Relaxed point defects in Ca2Bi2O5 (P-1)

Each is one defect in a periodic cell, named by the atoms that it adds and removes. Nearby atoms may have rearranged, and its site needn't be the most stable one. Unless it was free, the lattice is the bulk crystal's, which may come from another functional.

One interstitial Zn atom (Bi12Ca12O30Zn), loosely relaxed in r2SCAN:
55
Lattice="10.1114 0.036 0.0249 -0.625 10.1455 0.0053 -4.7661 -3.4597 8.722" pbc="T T T"
Bi 2.57 5.86 0.038
O 6.114 9.29 0.09
Ca 8.434 0.794 0.201
O 7.371 6.597 0.252
O 3.186 8.109 0.661
O 8.973 4.156 0.806
O 0.387 0.61 1.091
Ca 5.447 1.028 1.29
Ca -0.722 6.542 1.417
Zn 0.657 4.042 1.491
Ca 2.236 1.84 1.586
Bi 6.108 7.872 1.612
O 1.808 5.606 2.012
O 0.682 8.242 1.992
O 7.486 1.394 2.37
O 8 8.421 2.382
O 4.241 2.588 2.46
Bi 2.768 8.328 2.739
O 5.497 -0.7 2.883
Bi 0.228 -0.337 2.92
Bi 4.533 4.549 3.042
O 2.583 0.128 3.14
O 0.845 2.971 3.056
Ca -1.573 3.26 3.144
O -0.857 5.497 3.562
O 6.517 4.454 3.732
Bi 7.065 0.326 4.198
Ca 1.245 4.943 4.242
Ca 3.389 1.738 4.595
Bi -2.385 6.432 4.64
O 3.686 4.084 4.923
O 5.507 1.314 5.22
O -1.859 2.135 5.266
Ca 6.332 3.416 5.811
O 2.069 6.552 5.778
Bi 4.42 7.106 5.831
O -0.846 7.518 5.906
Bi 0.207 1.867 6.023
Bi 1.932 -1.617 6.057
O 0.604 3.957 6.249
O -3.277 -1.811 6.339
O -2.605 5.256 6.407
O 2.881 1.214 6.797
O 4.058 -1.498 6.852
Ca 2.691 4.451 7.097
Bi -1.463 -1.186 7.21
Ca 5.167 0.456 7.343
Ca -0.553 5.634 7.405
O 4.383 5.917 7.513
O 1.556 -1.455 8.105
O -4.104 2.972 8.068
Ca -3.687 5.694 8.481
O -1.329 -2.702 8.654
O -2.905 0.156 8.651
Bi 2.086 1.027 8.712

One interstitial Zn atom (Bi12Ca12O30Zn, charge -2), loosely relaxed in r2SCAN:
55
Lattice="10.1114 0.036 0.0249 -0.625 10.1455 0.0053 -4.7661 -3.4597 8.722" pbc="T T T"
Bi 5.836 4.918 0.185
Ca 8.469 0.305 0.357
O 7.535 6.332 0.549
O 3.175 8.309 0.583
Zn 7.441 2.984 0.747
O 9.222 3.678 0.988
O 0.449 0.69 1.204
Ca 5.014 1.167 1.397
Ca 1.528 2.726 1.411
Ca -0.465 6.064 1.463
Bi 6.278 7.806 1.744
O 1.791 5.244 1.831
O 0.712 8.111 1.964
O 7.989 8.92 2.248
O 7.267 1.674 2.325
O 3.958 2.97 2.303
O 5.532 -0.662 2.73
Bi 2.911 8.296 2.652
Bi 0.473 -0.386 2.953
Bi 4.609 4.86 3.024
O 2.736 0.064 3.063
Ca -1.436 3.33 3.26
O 0.99 2.645 3.703
O -0.674 5.435 3.69
O 6.606 4.573 3.775
Bi 7.079 0.473 4.142
Ca 1.459 4.947 4.237
Ca 3.4 1.912 4.311
Bi -2.263 6.399 4.737
O 3.876 4.127 5.022
O 5.456 1.35 5.119
O -1.858 2.141 5.18
O 2.105 6.692 5.62
Bi 0.461 1.937 5.742
Ca 6.221 3.476 5.758
Bi 4.365 7.043 5.851
O -3.097 -2.065 6.137
O -0.715 7.419 6.052
O 0.725 3.948 6.222
Bi 1.931 -1.599 6.28
O 2.733 1.697 6.43
O -2.531 5.204 6.461
O 4.108 -1.492 6.923
Bi -1.524 -1.074 7.082
Ca 2.925 3.967 7.187
Ca 4.781 0.697 7.344
Ca -0.389 5.51 7.424
O 4.416 5.841 7.539
O -3.026 0.273 8.042
O -4.37 2.847 7.984
O 1.734 -1.952 8.347
Ca -3.599 5.931 8.531
Bi -2.399 2.294 8.583
O -1.584 -2.316 8.728
O 1.503 5.356 8.68

One interstitial Zn atom (Bi12Ca12O30Zn, charge -4), loosely relaxed in r2SCAN:
55
Lattice="10.1114 0.036 0.0249 -0.625 10.1455 0.0053 -4.7661 -3.4597 8.722" pbc="T T T"
O 3.165 1.258 0.096
Ca 8.349 0.513 0.426
O 3.149 8.385 0.484
O 7.838 6.503 0.914
O 9.211 3.936 1.072
O 0.396 0.841 1.23
Zn 7.426 4.607 1.178
Ca 5.141 1.339 1.364
Ca 1.735 2.756 1.436
Ca -0.197 6.169 1.561
O 1.976 5.348 1.819
Bi 6.354 7.786 1.798
O 0.71 8.264 1.904
O 7.305 1.598 2.407
O 3.938 2.912 2.482
O 7.906 9.053 2.454
Bi 2.947 8.374 2.566
O 5.473 -0.594 2.658
Bi 0.488 -0.275 2.961
Bi 4.598 4.834 2.953
O 2.723 0.086 3.137
Ca -1.259 3.165 3.207
O 6.705 4.474 3.416
O 1.085 2.716 3.667
O -0.621 5.395 3.735
Bi 7.077 0.431 4.148
Ca 1.517 4.924 4.297
Ca 3.424 1.882 4.374
Bi -2.225 6.358 4.728
O 3.983 4.241 5.029
O 5.445 1.333 5.166
O -1.86 2.086 5.169
O 2.018 6.817 5.461
Ca 6.272 3.429 5.642
Bi 0.617 1.989 5.876
Bi 4.273 7.042 5.896
O -0.816 7.469 5.953
Bi 1.841 -1.569 6.328
O 0.888 4.016 6.287
O -2.454 5.096 6.382
O -3.201 -2.441 6.505
O 2.813 1.745 6.503
O 4.01 -1.482 6.995
Bi -1.652 -1.074 7.068
Ca 4.76 0.711 7.436
Ca 3.094 3.904 7.416
Ca -0.227 5.637 7.467
O 4.297 5.898 7.611
O -4.468 2.905 7.911
O -3.111 0.322 8.049
O 1.51 -2.439 8.157
Ca -3.62 6.091 8.41
Bi -2.382 2.367 8.463
Bi 0.397 0.895 8.681
O 1.643 5.254 8.724

One interstitial Zn atom (Bi12Ca12O30Zn, charge -3, atomic moments summing to 0.8 μB), loosely relaxed in r2SCAN:
55
Lattice="10.1114 0.036 0.0249 -0.625 10.1455 0.0053 -4.7661 -3.4597 8.722" pbc="T T T"
O 3.176 1.21 0.01
Bi 5.546 4.82 0.095
Ca 8.462 0.339 0.367
O 3.175 8.387 0.558
Zn 7.38 3.08 0.73
O 7.748 6.503 0.673
O 9.19 3.665 0.978
O 0.459 0.694 1.202
Ca 5.029 1.212 1.36
Ca 1.589 2.704 1.416
Ca -0.373 6.04 1.482
Bi 6.357 7.726 1.693
O 1.853 5.2 1.825
O 0.704 8.111 1.953
O 7.224 1.728 2.329
O 7.905 9.055 2.329
O 3.941 2.918 2.391
Bi 2.953 8.344 2.625
O 5.475 -0.578 2.745
Bi 0.465 -0.397 2.949
Bi 4.593 4.828 3.031
O 2.708 0.061 3.093
Ca -1.426 3.324 3.244
O 0.984 2.648 3.682
O -0.647 5.415 3.715
O 6.602 4.568 3.766
Bi 7.037 0.458 4.093
Ca 3.408 1.874 4.345
Ca 1.485 4.915 4.258
Bi -2.244 6.395 4.745
O 3.864 4.123 5.043
O 5.459 1.356 5.149
O -1.843 2.144 5.172
O 2.082 6.702 5.593
Bi 0.454 1.914 5.721
Ca 6.237 3.458 5.758
Bi 4.354 7.014 5.835
O -0.713 7.412 6.074
O -3.109 -2.19 6.208
O 0.749 3.918 6.221
Bi 1.933 -1.586 6.263
O 2.723 1.644 6.445
O -2.507 5.178 6.448
O 4.116 -1.48 6.857
Bi -1.544 -1.046 7.052
Ca 2.953 3.906 7.255
Ca 4.767 0.699 7.355
Ca -0.358 5.486 7.41
O 4.401 5.847 7.544
O -3.071 0.259 8.023
O -4.391 2.82 7.958
O 1.778 -1.935 8.331
Bi -2.386 2.264 8.55
Ca -3.593 5.976 8.5
O 1.518 5.366 8.671

One interstitial Zn atom (Bi12Ca12O30Zn, charge -1, atomic moments summing to 0.7 μB), loosely relaxed in r2SCAN:
55
Lattice="10.1114 0.036 0.0249 -0.625 10.1455 0.0053 -4.7661 -3.4597 8.722" pbc="T T T"
Ca 8.478 0.298 0.365
O 7.643 6.459 0.55
O 3.173 8.237 0.64
Zn 7.495 2.936 0.699
O 9.285 3.642 0.975
O 0.462 0.638 1.221
Ca 5.021 1.116 1.37
Ca 1.504 2.688 1.439
Ca -0.396 6.055 1.445
Bi 6.261 7.788 1.719
O 1.862 5.236 1.893
O 0.696 8.084 2.027
O 7.239 1.672 2.288
O 3.943 2.842 2.339
O 7.912 8.955 2.297
Bi 2.876 8.267 2.712
O 5.512 -0.666 2.786
Bi 0.435 -0.407 2.989
Bi 4.59 4.733 2.974
O 2.697 0.029 3.159
Ca -1.523 3.368 3.195
O -0.72 5.438 3.647
O 0.914 2.657 3.707
O 6.563 4.528 3.752
Bi 6.993 0.43 4.094
Ca 1.403 4.982 4.235
Ca 3.332 1.876 4.415
Bi -2.278 6.419 4.706
O 3.783 4.17 4.926
O 5.431 1.375 5.14
O -1.882 2.265 5.195
Bi 0.22 2.039 5.657
O 2.142 6.653 5.667
Ca 6.234 3.494 5.789
Bi 4.408 7.078 5.842
O -3.103 -1.911 6.043
O -0.707 7.425 5.97
Bi 1.956 -1.625 6.249
O 0.645 3.998 6.215
O -2.573 5.256 6.447
O 2.764 1.738 6.69
O 4.129 -1.485 6.917
Bi -1.484 -1.101 7.091
Ca 2.852 4.125 7.149
Ca 4.93 0.651 7.376
Ca -0.46 5.572 7.446
O 4.438 5.846 7.516
O -4.198 2.856 8.022
O -2.936 0.248 8.108
O 1.723 -1.943 8.314
Bi 1.393 1.5 8.591
Ca -3.617 5.838 8.567
O -1.542 -2.452 8.652
Bi -2.273 2.265 8.657
O 1.458 5.398 8.686

One interstitial Zn atom (Bi12Ca12O30Zn, charge +1, atomic moments summing to 0.7 μB), loosely relaxed in r2SCAN:
55
Lattice="10.1114 0.036 0.0249 -0.625 10.1455 0.0053 -4.7661 -3.4597 8.722" pbc="T T T"
Bi 2.591 5.82 0.094
O 6.108 9.278 0.069
Ca 8.44 0.779 0.206
O 7.418 6.592 0.233
O 3.181 8.066 0.673
O 8.937 4.067 0.788
O 0.394 0.613 1.1
Ca 5.45 1.038 1.288
Ca -0.688 6.565 1.421
Zn 0.634 3.99 1.53
Ca 2.243 1.826 1.621
Bi 6.128 7.862 1.587
O 1.723 5.596 2.016
O 0.694 8.254 1.997
O 7.478 1.386 2.353
O 8.014 8.441 2.356
O 4.245 2.598 2.464
Bi 2.776 8.327 2.76
O 5.504 -0.713 2.872
Bi 0.221 -0.346 2.915
O 0.763 2.943 3.139
Ca -1.659 3.288 3.105
Bi 4.508 4.561 3.052
O 2.594 0.126 3.171
O -0.89 5.509 3.535
O 6.49 4.489 3.729
Bi 7.064 0.29 4.151
Ca 1.209 4.996 4.244
Ca 3.475 1.724 4.596
Bi -2.397 6.448 4.639
O 3.678 4.077 4.933
O 5.567 1.304 5.223
O -1.855 2.196 5.181
Ca 6.317 3.436 5.818
O 2.076 6.566 5.765
Bi 4.422 7.095 5.831
Bi 0.131 1.979 5.89
O -0.861 7.532 5.923
Bi 1.945 -1.6 6.075
O 0.567 3.987 6.255
O -3.302 -1.757 6.369
O -2.624 5.274 6.402
O 4.056 -1.51 6.848
O 2.93 1.203 6.772
Ca 2.684 4.471 7.089
Bi -1.467 -1.207 7.227
Ca 5.246 0.384 7.31
Ca -0.591 5.65 7.428
O 4.389 5.906 7.513
O 1.592 -1.428 8.133
O -4.036 2.936 8.077
Ca -3.687 5.7 8.488
O -1.332 -2.716 8.675
O -2.916 0.133 8.717
Bi 2.206 1.015 8.696

One interstitial H atom (Bi12Ca12HO30, charge +1), loosely relaxed in r2SCAN:
55
Lattice="10.1114 0.036 0.0249 -0.625 10.1455 0.0053 -4.7661 -3.4597 8.722" pbc="T T T"
O 3.451 0.895 0.012
Bi 2.502 5.605 0.039
O 6.162 9.292 0.047
Ca 8.397 0.873 0.185
O 7.53 6.595 0.328
O 3.171 8.1 0.591
O 8.681 3.954 0.675
O 0.344 0.78 1.11
Ca 5.34 1.101 1.334
Ca -0.504 6.313 1.397
Ca 1.967 2.32 1.57
Bi 6.185 7.913 1.607
O 0.67 8.234 1.874
O 1.816 5.274 1.977
O 7.401 1.429 2.338
O 4.136 2.774 2.362
O 7.98 8.563 2.476
Bi 2.794 8.391 2.632
O 5.509 -0.687 2.848
Bi 0.3 -0.34 2.852
Ca -1.616 3.316 2.921
O 2.625 0.203 2.957
Bi 4.548 4.7 2.992
O -0.817 5.429 3.546
O 6.55 4.514 3.656
O 0.942 2.612 3.751
Bi 7.054 0.358 4.129
Ca 1.283 4.948 4.203
Ca 3.418 1.812 4.447
Bi -2.326 6.394 4.612
O 3.727 4.218 4.896
O -1.853 2.274 5.028
O 5.508 1.37 5.15
Bi 0.157 2.072 5.641
O 2.105 6.57 5.721
Ca 6.351 3.46 5.76
Bi 4.307 6.958 5.763
O -0.751 7.47 5.896
Bi 1.985 -1.579 6.016
O 0.593 3.987 6.306
O -2.591 5.267 6.393
O -3.155 -2.103 6.617
O 2.812 1.403 6.681
O 4.136 -1.483 6.773
Ca 2.721 4.384 7.143
Bi -1.208 -1.174 7.227
H -3.634 -1.535 7.255
Ca 5.052 0.656 7.339
Ca -0.552 5.616 7.451
O 4.356 5.912 7.522
O 1.488 -1.382 8.047
O -4.11 2.765 8.012
O -2.907 0.058 8.278
Ca -3.656 5.907 8.45
Bi 2.082 1.117 8.637

One interstitial H atom (Bi12Ca12HO30, atomic moments summing to 0.6 μB), loosely relaxed in r2SCAN:
55
Lattice="10.1114 0.036 0.0249 -0.625 10.1455 0.0053 -4.7661 -3.4597 8.722" pbc="T T T"
O 6.183 9.268 0.05
Ca 8.396 0.878 0.183
O 7.505 6.572 0.346
O 3.187 8.203 0.593
O 8.748 3.949 0.699
O 0.354 0.813 1.098
Ca 5.313 1.113 1.319
Ca -0.517 6.293 1.379
Ca 1.944 2.411 1.554
Bi 6.177 7.896 1.618
O 0.673 8.232 1.849
O 1.839 5.164 1.958
O 7.391 1.452 2.333
O 4.128 2.764 2.393
O 7.964 8.565 2.49
Bi 2.805 8.389 2.638
O 5.493 -0.677 2.837
Bi 0.311 -0.325 2.831
O 2.621 0.194 2.95
Ca -1.589 3.316 2.951
Bi 4.548 4.699 3.005
O -0.804 5.444 3.552
O 0.94 2.62 3.739
O 6.555 4.517 3.656
Bi 7.041 0.378 4.131
Ca 1.287 4.917 4.212
Ca 3.381 1.804 4.447
Bi -2.282 6.438 4.647
O 3.741 4.181 4.912
O 5.481 1.38 5.144
O -1.868 2.256 5.066
Bi 0.16 2.012 5.678
O 2.12 6.54 5.726
Ca 6.329 3.475 5.761
Bi 4.343 6.956 5.756
O -0.694 7.444 5.912
Bi 1.978 -1.619 6.007
O 0.611 3.955 6.303
O -2.572 5.264 6.399
O -3.21 -2.134 6.609
O 2.772 1.379 6.702
O 4.142 -1.499 6.762
Bi -1.205 -1.03 7.22
Ca 2.737 4.356 7.154
H -3.659 -1.559 7.265
Ca 5.019 0.653 7.323
Ca -0.517 5.616 7.433
O 4.366 5.899 7.523
O -4.178 2.76 7.989
O 1.556 -1.438 8.052
O -2.949 0.088 8.203
Ca -3.625 5.975 8.439
O -1.338 -2.456 8.715
Bi 2.081 1.057 8.679
Bi -2.291 2.155 8.725

One interstitial H atom (Bi24Ca24HO60, charge -1), loosely relaxed in r2SCAN:
109
Lattice="-5.3453 3.4237 -8.7469 5.3912 -6.6858 -8.7273 -9.4864 -10.1815 -0.0302" pbc="T T T"
H -4.631 -8.154 -16.531
O -9.114 -12.717 -16.304
Ca -7.466 -11.172 -15.894
Bi -3.25 -5.634 -15.905
O -5.347 -10.657 -15.062
O -1.489 -4.879 -15.005
Bi 0.337 -3.671 -14.551
O -6.806 -13.272 -14.518
Bi -4.953 -8.696 -14.431
O -2.898 -8.951 -13.877
O -8.479 -10.85 -13.711
Bi -3.021 -3.015 -13.4
Ca -8.121 -8.514 -13.261
Ca -6 -11.662 -12.982
Bi -1.662 -7.042 -12.839
O -5.644 -9.436 -12.404
O -1.768 -1.02 -12.399
O -3.909 -12.166 -12.322
O -4.518 -1.99 -12.311
Bi -9.251 -11.392 -11.814
O -7.32 -6.91 -11.767
Ca -3.191 -10.017 -11.736
Ca -3.695 0.101 -11.694
Bi -5.014 -6.354 -11.645
O -10.199 -6.054 -11.608
O -0.084 -6.016 -11.556
Bi -8.149 -4.975 -11.441
Bi 1.983 -4.941 -11.402
O -3.172 -5.098 -11.222
O -8.822 -9.474 -11.147
O -12.031 -8.212 -11.06
O -1.973 -8.171 -11.053
O -6.622 -12.191 -10.782
O -7.159 -1.851 -10.799
O -5.351 -14.961 -10.671
O -6.007 -4.769 -10.676
Ca -6.642 -9.044 -10.34
Bi -1.404 -4.441 -10.318
Ca -4.269 -12.959 -10.153
Ca -4.844 -2.835 -10.152
Ca -9.968 -7.817 -10.03
Ca 0.1 -7.821 -10.028
O -5.048 -7.458 -9.91
O -3.504 -10.652 -9.459
O -8.543 -4.867 -9.399
O -3.964 -0.5 -9.41
O 1.609 -4.753 -9.347
O -2.176 -13.312 -9.083
Ca -13.084 -7.629 -8.962
O -2.76 -3.146 -9.05
Ca -2.997 -7.604 -8.935
Bi -7.299 -12.438 -8.829
O -11.511 -5.86 -8.785
O -1.407 -5.832 -8.777
Bi -7.84 -2.265 -8.841
Bi -1.543 -11.204 -8.733
O -8.009 -7.691 -8.72
O 2.069 -7.663 -8.707
Ca -6.453 -5.913 -8.552
Bi -2.12 -1.086 -8.635
Ca 3.665 -5.906 -8.526
O -6.669 -10.373 -8.425
O -7.248 -0.199 -8.404
O -5.444 -13.008 -8.069
O -11.02 -8.771 -8.134
O -0.93 -8.709 -8.119
O -5.942 -2.816 -8.048
O -4.404 -6.004 -7.536
Ca 0.56 -5.673 -7.452
Ca -4.561 -10.667 -7.361
Ca -9.566 -5.615 -7.438
Ca -5.16 -0.522 -7.334
Bi -8.017 -9.061 -7.172
Ca -2.762 -4.476 -7.145
O -2.203 -11.508 -6.764
O -3.449 -8.709 -6.805
O -4.049 1.449 -6.801
O -2.827 -1.377 -6.695
O -7.488 -5.309 -6.456
O 2.622 -5.295 -6.435
O -0.598 -4.009 -6.364
O -6.264 -8.368 -6.26
Bi -11.385 -8.529 -6.079
Bi -1.293 -8.533 -6.07
O -9.33 -7.458 -5.946
O 0.755 -7.437 -5.895
Ca -5.707 -13.611 -5.792
Bi -4.422 -7.137 -5.818
O -2.109 -6.581 -5.752
Ca -6.36 -3.423 -5.8
Bi -0.159 -2.094 -5.692
O -4.88 -11.512 -5.19
O -5.511 -1.34 -5.172
O -7.649 -12.498 -5.09
O -3.735 -4.146 -4.946
Bi -7.769 -6.448 -4.669
Ca -3.42 -1.795 -4.493
Ca -1.274 -4.98 -4.253
Bi -6.397 -10.501 -4.104
O -0.96 -2.621 -3.807
O -6.557 -4.455 -3.699
Bi -4.555 -4.671 -3.064
O -2.595 -0.205 -2.99
Bi -9.765 -9.843 -2.941
O -7.908 -8.633 -2.525
O -4.117 -2.758 -2.405
Bi -6.188 -7.892 -1.585
Ca -1.958 -2.344 -1.601
O -0.302 -0.811 -1.196

One interstitial B atom (BBi12Ca12O30, charge +3), loosely relaxed in r2SCAN:
55
Lattice="10.1114 0.036 0.0249 -0.625 10.1455 0.0053 -4.7661 -3.4597 8.722" pbc="T T T"
Bi 2.693 5.6 0.088
O 6.129 9.327 0.101
Ca 8.282 0.961 0.164
O 7.519 6.637 0.262
O 8.768 4.004 0.674
O 3.301 8.285 0.658
Ca 5.076 0.75 1.106
Ca -0.598 6.337 1.35
O -0.154 1.126 1.645
Ca 1.896 2.175 1.583
Bi 6.144 7.856 1.567
O 0.631 8.282 1.841
O 2.361 5.122 2.174
O 6.845 1.798 2.279
O 4.638 2.825 2.403
O 7.944 8.467 2.542
B 6.031 2.808 2.712
Bi 2.757 8.466 2.679
O 2.698 0.307 2.839
Ca -1.254 3.086 2.845
O 5.496 -0.756 2.906
Bi 0.198 -0.433 2.982
Bi 4.402 4.931 3.125
O 6.503 3.883 3.421
O -0.784 5.342 3.465
O 1.109 2.629 3.851
Bi 6.969 0.173 4.24
Ca 1.282 4.956 4.303
Ca 3.426 1.787 4.535
Bi -2.245 6.418 4.543
O 3.688 4.168 4.901
O -1.716 2.152 4.991
O 5.535 1.325 5.216
Bi 0.28 2.041 5.714
Ca 6.558 3.314 5.771
O 2.132 6.586 5.781
O -0.83 7.447 5.772
Bi 4.42 7.191 5.87
Bi 1.929 -1.596 6.038
O -3.258 -1.465 5.956
O -2.593 5.237 6.299
O 0.643 3.983 6.364
O 2.841 1.324 6.682
O 4.033 -1.4 6.827
Bi -1.459 -1.103 7.109
Ca 2.773 4.565 7.15
Ca -0.525 5.615 7.323
Ca 5.189 0.505 7.369
O 4.444 6.135 7.651
O 1.395 -1.515 8.048
O -3.905 2.875 8.155
O -2.81 0.155 8.437
Ca -3.579 5.578 8.403
O -1.669 -2.551 8.57
Bi 2.144 1.104 8.633

One interstitial B atom (BBi12Ca12O30, charge +1), loosely relaxed in r2SCAN:
55
Lattice="10.1114 0.036 0.0249 -0.625 10.1455 0.0053 -4.7661 -3.4597 8.722" pbc="T T T"
O 6.144 9.259 0.075
Ca 8.243 0.915 0.191
Bi 2.703 5.65 0.2
O 7.616 6.637 0.303
O 8.839 4.036 0.666
O 3.305 8.418 0.676
Ca 5.058 0.54 1.111
Ca -0.423 6.289 1.365
O -0.122 1.153 1.607
Ca 2.012 2.093 1.641
Bi 6.166 7.813 1.576
O 0.556 8.367 1.773
O 1.864 5.841 2.111
O 6.923 1.669 2.244
O 4.607 2.34 2.432
B 5.936 2.576 2.628
O 7.892 8.513 2.58
Bi 2.636 8.335 2.667
Ca -1.261 3.09 2.804
O 5.506 -0.887 2.984
Bi 0.211 -0.373 2.985
O 2.555 0.21 2.981
O 6.385 3.748 3.243
Bi 4.625 5.1 3.168
O -0.84 5.339 3.502
O 1.09 2.676 3.785
Bi 6.982 0.131 4.238
Ca 1.353 4.986 4.224
Ca 3.491 1.817 4.492
Bi -2.266 6.478 4.554
O 3.67 4.142 4.848
O -1.7 2.205 4.947
O 5.568 1.293 5.24
Bi 0.294 2.08 5.665
Ca 6.537 3.337 5.706
O 2.123 6.626 5.747
O -0.831 7.514 5.829
Bi 4.4 7.265 5.871
Bi 1.915 -1.573 6.083
O -3.239 -1.365 6.088
O 0.682 4.009 6.319
O -2.562 5.239 6.278
O 2.844 1.45 6.665
O 3.966 -1.353 6.953
Ca 2.832 4.492 7.109
Bi -1.41 -1.07 7.217
Ca -0.492 5.627 7.272
Ca 5.296 0.477 7.395
O 4.436 6.096 7.601
O -3.875 2.9 8.022
O 1.317 -1.619 8.066
Ca -3.592 5.552 8.337
O -1.694 -2.583 8.588
O -2.773 0.171 8.627
Bi 2.22 1.151 8.632

One interstitial B atom (BBi12Ca12O30, charge +2, atomic moments summing to 0.7 μB), loosely relaxed in r2SCAN:
55
Lattice="10.1114 0.036 0.0249 -0.625 10.1455 0.0053 -4.7661 -3.4597 8.722" pbc="T T T"
Bi 2.707 5.667 0.133
O 6.152 9.27 0.099
Ca 8.248 0.928 0.185
O 7.633 6.639 0.329
O 8.849 4.011 0.661
O 3.308 8.385 0.668
Ca 5.049 0.624 1.126
Ca -0.412 6.253 1.368
O -0.146 1.125 1.632
Ca 1.941 2.104 1.605
Bi 6.169 7.832 1.587
O 0.579 8.317 1.804
O 2.061 5.673 2.141
O 6.897 1.725 2.263
O 4.615 2.524 2.434
O 7.884 8.518 2.629
B 5.972 2.67 2.666
Bi 2.689 8.374 2.676
Ca -1.252 3.072 2.82
O 2.614 0.241 2.906
O 5.504 -0.845 2.957
Bi 0.207 -0.41 2.997
Bi 4.473 4.983 3.076
O 6.421 3.828 3.302
O -0.815 5.33 3.496
O 1.102 2.665 3.803
Bi 6.976 0.144 4.24
Ca 1.322 4.982 4.265
Ca 3.468 1.81 4.491
Bi -2.262 6.436 4.538
O 3.663 4.172 4.837
O -1.698 2.185 4.965
O 5.554 1.316 5.22
Bi 0.299 2.067 5.679
Ca 6.554 3.328 5.717
O 2.113 6.605 5.775
O -0.864 7.491 5.768
Bi 4.392 7.228 5.876
Bi 1.905 -1.588 6.06
O -3.29 -1.375 6.069
O 0.669 3.997 6.349
O -2.569 5.236 6.285
O 2.87 1.437 6.678
O 3.977 -1.38 6.891
Ca 2.812 4.503 7.141
Bi -1.446 -1.085 7.177
Ca -0.493 5.643 7.295
Ca 5.272 0.459 7.359
O 4.426 6.111 7.628
O 1.314 -1.641 8.042
O -3.871 2.912 8.054
Ca -3.591 5.556 8.36
O -1.699 -2.573 8.579
O -2.763 0.187 8.568
Bi 2.231 1.153 8.64

One interstitial Ag atom (AgBi12Ca12O30, charge +1), loosely relaxed in r2SCAN:
55
Lattice="10.1114 0.036 0.0249 -0.625 10.1455 0.0053 -4.7661 -3.4597 8.722" pbc="T T T"
Bi 2.598 5.655 0.095
Ca 8.42 0.834 0.268
O 7.619 6.634 0.28
O 3.166 8.149 0.58
O 8.8 4.011 0.734
O 0.417 0.831 1.075
Ca 5.324 1.137 1.29
Ca -0.441 6.19 1.328
Ca 2.045 2.34 1.524
Bi 6.253 7.927 1.574
O 0.643 8.231 1.939
O 1.873 5.269 2.018
O 7.386 1.47 2.342
O 4.147 2.759 2.405
O 7.949 8.782 2.422
Bi 2.892 8.434 2.629
O 5.526 -0.669 2.801
Bi 0.331 -0.178 2.853
O 2.654 0.211 2.944
Ca -1.609 3.299 2.968
Bi 4.558 4.675 3.052
O -0.792 5.391 3.592
O 6.544 4.416 3.702
O 0.943 2.497 3.795
Ag 0.342 7.388 3.976
Bi 7.075 0.327 4.112
Ca 1.376 4.767 4.236
Ca 3.451 1.762 4.488
Bi -2.451 6.335 4.657
O 3.692 4.128 4.922
O -1.824 2.268 5.085
O 5.523 1.308 5.187
Bi 0.155 2.035 5.728
O 2.098 6.685 5.68
Ca 6.344 3.386 5.806
Bi 4.424 7.066 5.803
O -0.83 7.395 5.858
O -3.15 -1.975 6.18
Bi 2.135 -1.376 6.235
O 0.629 3.967 6.326
O -2.641 5.229 6.429
O 2.834 1.156 6.718
O 4.184 -1.474 6.87
Bi -1.435 -1.166 7.073
Ca 2.736 4.513 7.148
Ca 5.227 0.514 7.365
Ca -0.552 5.639 7.409
O 4.409 5.962 7.535
O -4.02 2.75 8.041
O 1.669 -1.338 8.242
O -2.788 0.137 8.328
Ca -3.635 5.885 8.496
O -1.369 -2.524 8.648
Bi 2.168 1.098 8.717
O 1.391 5.83 8.728

One interstitial Ag atom (AgBi12Ca12O30, charge +3), relaxed in r2SCAN:
55
Lattice="10.1114 0.036 0.0249 -0.625 10.1455 0.0053 -4.7661 -3.4597 8.722" pbc="T T T"
Bi 6.978 4.547 0.051
Bi 2.652 5.696 0.098
O 6.155 9.265 0.097
Ca 8.399 0.86 0.26
O 7.637 6.641 0.471
O 8.853 3.936 0.71
O 3.145 8.229 0.655
O 0.379 0.903 1.114
Ca 5.226 1.084 1.243
Ca -0.365 6.083 1.319
Ca 2.051 2.426 1.456
Bi 6.196 7.952 1.704
O 1.898 5.261 2.018
O 0.534 8.263 1.994
O 7.274 1.465 2.343
O 4.14 2.74 2.402
Bi 2.783 8.403 2.69
O 8.282 -1.099 2.885
O 5.455 -0.682 2.887
O 2.651 0.242 2.914
Bi 0.419 0.006 2.952
Ca -1.579 3.231 2.966
Bi 4.602 4.643 3.037
O -0.817 5.333 3.611
O 6.592 4.36 3.73
O 0.996 2.473 3.851
Ag 0.06 7.527 3.962
Bi 6.99 0.304 4.066
Ca 1.368 4.828 4.266
Ca 3.431 1.81 4.472
Bi -2.486 6.23 4.645
O -1.839 1.886 4.976
O 3.757 4.201 4.956
O 5.51 1.28 5.156
O -3.014 -1.135 5.676
O 2.138 6.65 5.697
Bi 0.211 2.019 5.786
Ca 6.335 3.343 5.821
Bi 4.278 6.923 5.79
O -0.85 7.356 5.876
Bi 2.171 -1.345 6.216
O 0.6 3.977 6.344
O -2.68 5.193 6.46
O 2.743 1.221 6.711
O 4.215 -1.504 6.854
Bi -1.258 -1.039 6.995
Ca 5.371 0.417 7.326
Ca 2.721 4.421 7.267
Ca -0.587 5.634 7.434
O 4.363 5.951 7.589
O -3.983 2.718 8.033
O 1.66 -1.353 8.223
O -2.636 0.185 8.276
O -1.479 -2.474 8.496
Ca -3.678 5.866 8.559
